Relaxed crystal structures

ZrNiP (P-6m2), relaxed in PBEsol:
{"group": "P-6m2", "cell": {"a": 3.734, "c": 3.58}, "sites": [["Zr", "1a", 0, 0, 0], ["Ni", "1d", "1/3", "2/3", 0.5], ["P", "1f", "2/3", "1/3", 0.5]]}

HfTiNi2P2 (Pmn21), relaxed in r2SCAN:
{"group": "Pmn2_1", "cell": {"a": 3.626, "b": 6.166, "c": 6.998}, "sites": [["Hf", "2a", 0, 0.7691, 0.679], ["Ti", "2a", 0, 0.2752, 0.8204], ["Ni", "2a", 0, 0.901, 0.0648], ["Ni", "2a", 0, 0.4002, 0.4345], ["P", "2a", 0, 0.5316, 0.1143], ["P", "2a", 0, 0.0167, 0.3791]]}

ScTaNi2P2 (Pmn21), relaxed in r2SCAN:
{"group": "Pmn2_1", "cell": {"a": 3.624, "b": 6.184, "c": 7.045}, "sites": [["Sc", "2a", 0, 0.7697, 0.679], ["Ta", "2a", 0, 0.277, 0.8195], ["Ni", "2a", 0, 0.9038, 0.0625], ["Ni", "2a", 0, 0.395, 0.4319], ["P", "2a", 0, 0.5301, 0.11], ["P", "2a", 0, 0.017, 0.3759]]}
